Relaxed structures: C2/m CoGe(100) on R-3 CaPtF6(01-12)

3 cells of CoGe(100) on 2 of CaPtF6(01-12), with [001] along [2-1-10]; the film is strained by +4.2% and +4.0% in the plane and −4.0% along its normal. The learned potential PET-MAD placed the film on the substrate, for up to three pairs of terminations. DFT then relaxed up to 6 Å on each side of the interface, with the rest of the substrate held and the rest of the film rigid, and the same atoms of each slab alone.

The interface (10 Ca, 36 Co, 60 F, 36 Ge and 10 Pt atoms), relaxed in r2SCAN+rVV10:
152
Lattice="5.0675 0 0 0 11.555 0 0 0 50.4" pbc="T T F"
F 3.464 0.217 7.675
F 3.464 5.995 7.675
F 1.065 0.809 8.744
F 1.885 3.914 8.693
F 1.065 6.587 8.744
F 1.885 9.692 8.693
Pt 2.625 5.602 9.339
Pt 2.625 11.379 9.339
Ca 0.141 2.684 9.467
Ca 0.141 8.461 9.467
F 4.182 4.605 9.921
F 4.182 10.383 9.921
F 3.348 1.51 9.983
F 3.348 7.287 9.983
F 1.783 5.184 11.078
F 1.783 10.961 11.078
F 0.885 2.327 11.501
F 0.885 8.105 11.501
F 3.521 2.965 12.534
F 3.521 8.743 12.534
F 4.359 0.303 12.574
F 4.359 6.08 12.574
Pt 0 1.999 13.2
Ca 2.534 4.888 13.2
Pt 0 7.776 13.2
Ca 2.534 10.665 13.2
F 0.708 3.704 13.819
F 0.708 9.482 13.819
F 1.564 1.044 13.86
F 1.564 6.822 13.86
F 4.212 1.666 14.917
F 4.212 7.443 14.917
F 3.389 4.555 15.267
F 3.389 10.332 15.267
F 0.97 5.176 16.325
F 0.97 10.954 16.325
F 1.825 2.516 16.366
F 1.825 8.294 16.366
Ca 0 1.333 16.985
Pt 2.534 4.221 16.985
Ca 0 7.11 16.985
Pt 2.534 9.999 16.985
F 3.242 0.149 17.603
F 4.098 3.267 17.644
F 3.242 5.926 17.603
F 4.098 9.044 17.644
F 1.678 3.888 18.702
F 1.678 9.665 18.702
F 0.856 1 19.052
F 0.856 6.777 19.052
F 3.504 1.621 20.11
F 3.504 7.398 20.11
F 4.359 4.739 20.15
F 4.359 10.516 20.15
Pt 5.047 6.442 20.735
Pt 5.067 0.661 20.764
Ca 2.538 9.315 20.771
Ca 2.614 3.545 20.898
F 0.707 8.142 21.317
F 0.73 2.344 21.412
F 1.46 5.407 21.463
F 1.533 11.244 21.468
F 4.082 6.155 22.372
F 4.239 0.299 22.489
F 3.463 8.59 22.739
F 3.488 3.602 22.962
F 1.229 9.268 23.738
F 1.64 6.565 23.901
Ca 4.83 5.03 24.066
F 1.952 0.926 24.346
Pt 2.637 8.14 24.447
Ca 0.224 11.125 24.388
F 1.098 3.541 24.956
F 4.048 6.965 25.107
F 3.686 9.672 25.085
Pt 2.697 2.484 25.24
F 4.357 1.385 25.461
F 3.544 4.195 25.818
F 1.773 7.856 26.187
F 1.421 10.573 26.208
Co 1.725 9.306 27.609
Ge 4.412 1.507 27.705
Co 1.958 1.592 27.665
Ge 4.133 5.407 27.837
Ge 4.234 9.305 27.794
Co 1.591 5.399 28.153
Co 0.109 3.436 28.844
Ge 2.626 3.409 28.938
Co 0.114 7.409 28.857
Co 0.222 11.18 28.858
Ge 2.624 11.227 28.911
Ge 2.583 7.411 28.951
Ge 0.238 5.413 30.313
Ge 0.155 1.548 30.358
Ge 0.154 9.272 30.361
Co 1.416 3.466 31.027
Co 3.947 3.496 31.026
Co 3.938 7.314 31.022
Co 3.929 11.193 30.998
Co 1.409 7.356 31.052
Co 1.415 11.178 31.056
Ge 2.647 1.559 31.79
Ge 2.644 5.407 31.793
Ge 2.661 9.26 31.788
Ge 0.174 3.483 33.075
Ge 0.174 7.335 33.075
Ge 0.174 11.187 33.075
Co 2.717 3.484 33.245
Co 2.717 7.335 33.245
Co 2.717 11.187 33.245
Co 1.166 1.553 34.292
Co 1.166 5.404 34.292
Co 1.166 9.256 34.292
Ge 3.703 1.553 34.466
Ge 3.703 5.405 34.466
Ge 3.703 9.256 34.466
Ge 1.219 3.485 35.732
Ge 1.219 7.336 35.732
Ge 1.219 11.188 35.732
Co 2.438 1.554 36.507
Co 4.974 1.557 36.503
Co 2.438 5.405 36.507
Co 4.974 5.408 36.503
Co 2.438 9.257 36.507
Co 4.974 9.26 36.503
Ge 3.658 3.479 37.278
Ge 3.658 7.331 37.278
Ge 3.658 11.183 37.278
Ge 1.236 1.552 38.54
Ge 1.236 5.404 38.54
Ge 1.236 9.256 38.54
Co 3.799 1.552 38.729
Co 3.799 5.403 38.729
Co 3.799 9.255 38.729
Co 2.274 3.479 39.672
Co 2.274 7.331 39.672
Co 2.274 11.182 39.672
Ge 4.859 3.479 39.838
Ge 4.859 7.331 39.838
Ge 4.859 11.182 39.838
Ge 2.382 1.555 41.268
Ge 2.382 5.407 41.268
Ge 2.382 9.258 41.268
Co 1.055 3.479 41.848
Co 3.66 3.482 41.827
Co 1.055 7.331 41.848
Co 3.66 7.334 41.827
Co 1.055 11.182 41.848
Co 3.66 11.186 41.827
Ge 4.9 1.554 42.417
Ge 4.9 5.406 42.417
Ge 4.9 9.258 42.417

The strained slab of C2/m CoGe(100) alone (36 Co and 36 Ge atoms), relaxed in r2SCAN+rVV10:
72
Lattice="5.0675 0 0 0 11.555 0 0 0 28" pbc="T T F"
Ge 4.75 1.204 6.659
Ge 4.75 5.055 6.659
Ge 4.75 8.907 6.659
Co 2.201 1.204 7.052
Co 2.201 5.055 7.052
Co 2.201 8.907 7.052
Co 0.686 3.129 7.746
Co 0.686 6.981 7.746
Co 0.686 10.832 7.746
Ge 3.253 3.129 7.87
Ge 3.253 6.981 7.87
Ge 3.253 10.833 7.87
Ge 0.806 1.204 9.24
Ge 0.806 5.055 9.24
Ge 0.806 8.907 9.24
Co 2.043 3.13 9.948
Co 2.043 6.981 9.948
Co 2.043 10.833 9.948
Co 4.579 3.129 9.954
Co 4.579 6.981 9.954
Co 4.579 10.833 9.954
Ge 3.276 1.204 10.708
Ge 3.276 5.056 10.708
Ge 3.276 8.907 10.708
Ge 0.802 3.13 11.992
Ge 0.802 6.982 11.992
Ge 0.802 10.833 11.992
Co 3.345 3.13 12.162
Co 3.345 6.982 12.162
Co 3.345 10.833 12.162
Co 1.794 1.199 13.209
Co 1.794 5.051 13.209
Co 1.794 8.902 13.209
Ge 4.331 1.2 13.384
Ge 4.331 5.051 13.384
Ge 4.331 8.903 13.384
Ge 1.847 3.131 14.649
Ge 1.847 6.983 14.649
Ge 1.847 10.835 14.649
Co 0.534 1.203 15.42
Co 3.067 1.2 15.425
Co 0.534 5.055 15.42
Co 3.067 5.052 15.425
Co 0.534 8.907 15.42
Co 3.067 8.904 15.425
Ge 4.286 3.126 16.196
Ge 4.286 6.978 16.196
Ge 4.286 10.829 16.196
Ge 1.864 1.199 17.457
Ge 1.864 5.051 17.457
Ge 1.864 8.902 17.457
Co 4.428 1.198 17.646
Co 4.428 5.05 17.646
Co 4.428 8.902 17.646
Co 2.902 3.126 18.589
Co 2.902 6.977 18.589
Co 2.902 10.829 18.589
Ge 0.42 3.126 18.755
Ge 0.42 6.978 18.755
Ge 0.42 10.829 18.755
Ge 3.01 1.202 20.185
Ge 3.01 5.053 20.185
Ge 3.01 8.905 20.185
Co 4.288 3.129 20.744
Co 4.288 6.981 20.744
Co 4.288 10.832 20.744
Co 1.684 3.126 20.765
Co 1.684 6.977 20.765
Co 1.684 10.829 20.765
Ge 0.461 1.201 21.335
Ge 0.461 5.053 21.335
Ge 0.461 8.904 21.335

The interface (10 Ca, 36 Co, 60 F, 36 Ge and 10 Pt atoms), relaxed in r2SCAN+rVV10:
152
Lattice="5.0675 0 0 0 11.555 0 0 0 48" pbc="T T F"
F 3.464 0.217 6.573
F 3.464 5.995 6.573
F 1.065 0.809 7.642
F 1.885 3.914 7.591
F 1.065 6.587 7.642
F 1.885 9.692 7.591
Pt 2.625 5.602 8.237
Pt 2.625 11.379 8.237
Ca 0.141 2.684 8.365
Ca 0.141 8.461 8.365
F 4.182 4.605 8.819
F 4.182 10.383 8.819
F 3.348 1.51 8.881
F 3.348 7.287 8.881
F 1.783 5.184 9.976
F 1.783 10.961 9.976
F 0.885 2.327 10.399
F 0.885 8.105 10.399
F 3.521 2.965 11.432
F 3.521 8.743 11.432
F 4.359 0.303 11.472
F 4.359 6.08 11.472
Pt 0 1.999 12.098
Ca 2.534 4.888 12.098
Pt 0 7.776 12.098
Ca 2.534 10.665 12.098
F 0.708 3.704 12.717
F 0.708 9.482 12.717
F 1.564 1.044 12.757
F 1.564 6.822 12.757
F 4.212 1.666 13.815
F 4.212 7.443 13.815
F 3.389 4.555 14.165
F 3.389 10.332 14.165
F 0.97 5.176 15.223
F 0.97 10.954 15.223
F 1.825 2.516 15.264
F 1.825 8.294 15.264
Ca 0 1.333 15.883
Pt 2.534 4.221 15.883
Ca 0 7.11 15.883
Pt 2.534 9.999 15.883
F 3.242 0.149 16.501
F 4.098 3.267 16.542
F 3.242 5.926 16.501
F 4.098 9.044 16.542
F 1.678 3.888 17.6
F 1.678 9.665 17.6
F 0.856 1 17.95
F 0.856 6.777 17.95
F 3.504 1.621 19.007
F 4.359 4.739 19.048
F 3.504 7.398 19.007
F 4.359 10.516 19.048
Pt 5.061 0.664 19.648
Pt 5.053 6.439 19.655
Ca 2.557 9.303 19.688
Ca 2.634 3.553 19.786
F 0.731 8.135 20.247
F 0.787 2.315 20.262
F 1.458 5.397 20.396
F 1.487 11.214 20.419
F 4.157 0.34 21.34
F 4.174 6.18 21.347
F 3.824 3.535 21.607
F 3.555 8.749 21.711
F 1.736 6.608 22.724
F 1.291 9.308 22.842
Ca 0.135 4.877 22.898
F 1.353 2.992 23.036
Ca 0.173 11.155 23.11
Pt 2.72 8.121 23.407
F 2.28 0.411 23.451
Pt 2.963 2.24 23.818
F 4.099 6.868 24.008
F 3.549 4.09 24.134
F 3.731 9.665 24.177
F 4.689 1.352 24.331
F 1.706 7.764 25.082
F 0.964 4.42 25.295
Ge 3.313 2.256 26.349
Ge 3.54 6.114 26.553
Ge 3.494 9.948 26.573
Co 4.78 4.125 26.878
Co 2.141 4.282 26.892
Co 2.146 8.006 26.994
Co 2.231 0.287 27.087
Co 4.676 0.362 27.109
Co 4.668 8.031 27.215
Ge 0.901 2.219 27.676
Ge 0.875 9.971 27.7
Ge 0.84 6.117 27.848
Ge 3.58 4.141 28.918
Ge 3.494 0.353 29.089
Co 1.059 4.122 29.144
Ge 3.455 8.008 29.124
Co 1.02 0.331 29.244
Co 1.101 8.06 29.277
Co 4.595 6.079 30.149
Co 4.568 2.259 30.191
Co 4.566 9.946 30.16
Ge 2.054 2.285 30.37
Ge 2.068 6.017 30.385
Ge 2.058 9.982 30.387
Ge 4.681 0.318 31.634
Ge 4.681 4.17 31.634
Ge 4.681 8.021 31.634
Co 0.833 2.239 32.41
Co 3.368 2.242 32.405
Co 0.833 6.09 32.41
Co 3.368 6.093 32.405
Co 0.833 9.942 32.41
Co 3.368 9.945 32.405
Ge 2.052 0.313 33.181
Ge 2.052 4.164 33.181
Ge 2.052 8.016 33.181
Ge 4.637 2.242 34.448
Ge 4.637 6.094 34.448
Ge 4.637 9.946 34.448
Co 2.112 2.243 34.619
Co 2.112 6.094 34.619
Co 2.112 9.946 34.619
Co 0.561 0.312 35.666
Co 0.561 4.163 35.666
Co 0.561 8.015 35.666
Ge 3.099 0.312 35.84
Ge 3.099 4.164 35.84
Ge 3.099 8.015 35.84
Ge 0.645 2.241 37.111
Ge 0.645 6.092 37.111
Ge 0.645 9.944 37.111
Co 1.872 0.317 37.876
Co 4.415 0.312 37.873
Co 1.872 4.169 37.876
Co 4.415 4.163 37.873
Co 1.872 8.021 37.876
Co 4.415 8.015 37.873
Ge 3.111 2.241 38.59
Ge 3.111 6.093 38.59
Ge 3.111 9.945 38.59
Ge 0.652 0.313 39.965
Ge 0.652 4.164 39.965
Ge 0.652 8.016 39.965
Co 3.204 0.316 40.077
Co 3.204 4.168 40.077
Co 3.204 8.019 40.077
Co 1.584 2.239 40.939
Co 1.584 6.091 40.939
Co 1.584 9.942 40.939
Ge 4.183 2.24 41.167
Ge 4.183 6.092 41.167
Ge 4.183 9.944 41.167

The strained slab of C2/m CoGe(100) alone (36 Co and 36 Ge atoms), relaxed in r2SCAN+rVV10:
72
Lattice="5.0675 0 0 0 11.555 0 0 0 28" pbc="T T F"
Ge 4.952 1.851 6.705
Ge 4.952 5.703 6.705
Ge 4.952 9.555 6.705
Co 3.73 3.777 7.232
Co 3.73 7.629 7.232
Co 3.73 11.481 7.232
Co 1.112 3.777 7.278
Co 1.111 7.629 7.278
Co 1.111 11.48 7.278
Ge 2.395 1.851 7.811
Ge 2.395 5.703 7.81
Ge 2.395 9.554 7.81
Ge 4.978 3.776 9.261
Ge 4.978 7.628 9.261
Ge 4.978 11.479 9.261
Co 2.521 3.776 9.391
Co 2.521 7.628 9.392
Co 2.521 11.479 9.392
Co 0.994 1.851 10.332
Co 0.994 5.702 10.332
Co 0.994 9.554 10.332
Ge 3.537 1.85 10.539
Ge 3.537 5.701 10.539
Ge 3.537 9.553 10.539
Ge 1.118 3.776 11.801
Ge 1.118 7.628 11.801
Ge 1.118 11.48 11.801
Co 2.337 1.845 12.576
Co 4.872 1.848 12.572
Co 2.337 5.697 12.576
Co 4.872 5.7 12.572
Co 2.337 9.549 12.576
Co 4.872 9.552 12.572
Ge 3.557 3.771 13.347
Ge 3.557 7.623 13.347
Ge 3.557 11.474 13.347
Ge 1.074 1.849 14.615
Ge 1.074 5.701 14.615
Ge 1.074 9.552 14.615
Co 3.617 1.849 14.786
Co 3.617 5.701 14.786
Co 3.617 9.553 14.786
Co 2.066 3.77 15.832
Co 2.066 7.622 15.832
Co 2.066 11.473 15.832
Ge 4.603 3.77 16.007
Ge 4.603 7.622 16.007
Ge 4.603 11.474 16.007
Ge 2.15 1.847 17.278
Ge 2.15 5.699 17.278
Ge 2.15 9.551 17.278
Co 0.852 3.77 18.039
Co 3.377 3.775 18.042
Co 0.852 7.622 18.039
Co 3.377 7.627 18.042
Co 0.852 11.473 18.039
Co 3.377 11.479 18.042
Ge 4.616 1.848 18.756
Ge 4.616 5.7 18.756
Ge 4.616 9.551 18.756
Ge 2.157 3.771 20.131
Ge 2.157 7.623 20.131
Ge 2.157 11.474 20.131
Co 4.708 3.774 20.244
Co 4.708 7.626 20.244
Co 4.708 11.478 20.244
Co 3.089 1.846 21.106
Co 3.089 5.697 21.106
Co 3.089 9.549 21.106
Ge 0.62 1.847 21.333
Ge 0.62 5.699 21.333
Ge 0.62 9.55 21.333
